Relaxed structures from a DFT study of I on Al's site in Al (Fm-3m)

They can include metastable forms and reference structures, such as a clean host or a free molecule. Learned potentials proposed many of the starting structures, and made any amorphous part.

A periodic cell (Al215I), relaxed in r2SCAN:
216
Lattice="0 11.9864 11.9864 11.9864 0 11.9864 11.9864 11.9864 0" pbc="T T T"
I 0 0 0
Al 2.095 2.095 0
Al 4.022 4.022 0
Al 5.993 5.993 0
Al 7.965 7.965 0
Al 9.891 9.891 0
Al 4.022 2.016 2.016
Al 2.016 4.022 2.016
Al 9.97 7.964 2.016
Al 7.964 9.97 2.016
Al 2.095 0 2.095
Al 0 2.095 2.095
Al 11.986 9.891 2.095
Al 9.891 11.986 2.095
Al 4.022 0 4.022
Al 2.016 2.016 4.022
Al 0 4.022 4.022
Al 4.005 4.005 4.005
Al 5.993 5.993 3.995
Al 7.982 7.982 4.005
Al 11.986 7.965 4.022
Al 9.97 9.97 4.022
Al 7.965 11.986 4.022
Al 11.986 11.986 3.971
Al 5.993 0 5.993
Al 5.993 3.995 5.993
Al 0 5.993 5.993
Al 3.995 5.993 5.993
Al 7.991 5.993 5.993
Al 11.986 5.993 5.993
Al 5.993 7.991 5.993
Al 9.987 7.988 6.002
Al 13.986 7.988 6.002
Al 7.988 9.987 6.002
Al 11.986 9.99 5.993
Al 15.985 9.987 6.002
Al 5.993 11.986 5.993
Al 9.99 11.986 5.993
Al 13.982 11.986 5.993
Al 7.988 13.986 6.002
Al 11.986 13.982 5.993
Al 15.985 13.986 6.002
Al 9.987 15.985 6.002
Al 13.986 15.985 6.002
Al 7.965 0 7.965
Al 9.97 2.016 7.964
Al 7.982 4.005 7.982
Al 11.986 4.022 7.965
Al 5.993 5.993 7.991
Al 9.987 6.002 7.988
Al 13.986 6.002 7.988
Al 0 7.965 7.965
Al 4.005 7.982 7.982
Al 7.993 7.993 7.993
Al 11.986 7.994 7.994
Al 15.98 7.993 7.993
Al 2.016 9.97 7.964
Al 6.002 9.987 7.988
Al 9.99 9.99 7.994
Al 13.983 9.99 7.994
Al 17.971 9.987 7.988
Al 4.022 11.986 7.965
Al 7.994 11.986 7.994
Al 11.986 11.986 7.989
Al 15.979 11.986 7.994
Al 6.002 13.986 7.988
Al 9.99 13.983 7.994
Al 13.983 13.983 7.994
Al 17.971 13.986 7.988
Al 7.993 15.98 7.993
Al 11.986 15.979 7.994
Al 15.98 15.98 7.993
Al 9.987 17.971 7.988
Al 13.986 17.971 7.988
Al 9.891 0 9.891
Al 11.986 2.095 9.891
Al 0 9.891 9.891
Al 2.095 11.986 9.891
Al 7.964 2.016 9.97
Al 9.97 4.022 9.97
Al 7.988 6.002 9.987
Al 11.986 5.993 9.99
Al 15.985 6.002 9.987
Al 2.016 7.964 9.97
Al 6.002 7.988 9.987
Al 9.99 7.994 9.99
Al 13.983 7.994 9.99
Al 17.971 7.988 9.987
Al 4.022 9.97 9.97
Al 7.994 9.99 9.99
Al 11.986 9.99 9.99
Al 15.979 9.99 9.99
Al 5.993 11.986 9.99
Al 9.99 11.986 9.99
Al 13.983 11.986 9.99
Al 17.98 11.986 9.99
Al 7.994 13.983 9.99
Al 11.986 13.983 9.99
Al 15.979 13.983 9.99
Al 6.002 15.985 9.987
Al 9.99 15.979 9.99
Al 13.983 15.979 9.99
Al 17.971 15.985 9.987
Al 7.988 17.971 9.987
Al 11.986 17.98 9.99
Al 15.985 17.971 9.987
Al 9.891 2.095 11.986
Al 7.965 4.022 11.986
Al 11.986 3.971 11.986
Al 5.993 5.993 11.986
Al 9.99 5.993 11.986
Al 13.982 5.993 11.986
Al 4.022 7.965 11.986
Al 7.994 7.994 11.986
Al 11.986 7.989 11.986
Al 15.979 7.994 11.986
Al 2.095 9.891 11.986
Al 5.993 9.99 11.986
Al 9.99 9.99 11.986
Al 13.983 9.99 11.986
Al 17.98 9.99 11.986
Al 3.971 11.986 11.986
Al 7.989 11.986 11.986
Al 11.986 11.986 11.986
Al 15.983 11.986 11.986
Al 20.002 11.986 11.986
Al 5.993 13.982 11.986
Al 9.99 13.983 11.986
Al 13.983 13.983 11.986
Al 17.98 13.982 11.986
Al 7.994 15.979 11.986
Al 11.986 15.983 11.986
Al 15.979 15.979 11.986
Al 9.99 17.98 11.986
Al 13.982 17.98 11.986
Al 11.986 20.002 11.986
Al 7.988 6.002 13.986
Al 11.986 5.993 13.982
Al 15.985 6.002 13.986
Al 6.002 7.988 13.986
Al 9.99 7.994 13.983
Al 13.983 7.994 13.983
Al 17.971 7.988 13.986
Al 7.994 9.99 13.983
Al 11.986 9.99 13.983
Al 15.979 9.99 13.983
Al 5.993 11.986 13.982
Al 9.99 11.986 13.983
Al 13.983 11.986 13.983
Al 17.98 11.986 13.982
Al 7.994 13.983 13.983
Al 11.986 13.983 13.983
Al 15.979 13.983 13.983
Al 19.951 14.003 14.003
Al 6.002 15.985 13.986
Al 9.99 15.979 13.983
Al 13.983 15.979 13.983
Al 17.971 15.985 13.986
Al 21.957 16.009 14.003
Al 7.988 17.971 13.986
Al 11.986 17.98 13.982
Al 15.985 17.971 13.986
Al 14.003 19.951 14.003
Al 16.009 21.957 14.003
Al 9.987 6.002 15.985
Al 13.986 6.002 15.985
Al 7.993 7.993 15.98
Al 11.986 7.994 15.979
Al 15.98 7.993 15.98
Al 6.002 9.987 15.985
Al 9.99 9.99 15.979
Al 13.983 9.99 15.979
Al 17.971 9.987 15.985
Al 7.994 11.986 15.979
Al 11.986 11.986 15.983
Al 15.979 11.986 15.979
Al 6.002 13.986 15.985
Al 9.99 13.983 15.979
Al 13.983 13.983 15.979
Al 17.971 13.986 15.985
Al 21.957 14.003 16.009
Al 7.993 15.98 15.98
Al 11.986 15.979 15.979
Al 15.98 15.98 15.98
Al 19.968 15.991 15.991
Al 9.987 17.971 15.985
Al 13.986 17.971 15.985
Al 17.98 17.98 15.982
Al 15.991 19.968 15.991
Al 14.003 21.957 16.009
Al 9.987 7.988 17.971
Al 13.986 7.988 17.971
Al 7.988 9.987 17.971
Al 11.986 9.99 17.98
Al 15.985 9.987 17.971
Al 9.99 11.986 17.98
Al 13.982 11.986 17.98
Al 7.988 13.986 17.971
Al 11.986 13.982 17.98
Al 15.985 13.986 17.971
Al 9.987 15.985 17.971
Al 13.986 15.985 17.971
Al 17.98 15.982 17.98
Al 15.982 17.98 17.98
Al 19.977 17.98 17.98
Al 17.98 19.977 17.98
Al 11.986 11.986 20.002
Al 14.003 14.003 19.951
Al 15.991 15.991 19.968
Al 17.98 17.98 19.977
Al 19.968 19.968 19.968
Al 21.957 21.957 19.951
Al 16.009 14.003 21.957
Al 14.003 16.009 21.957
Al 21.957 19.951 21.957
Al 19.951 21.957 21.957
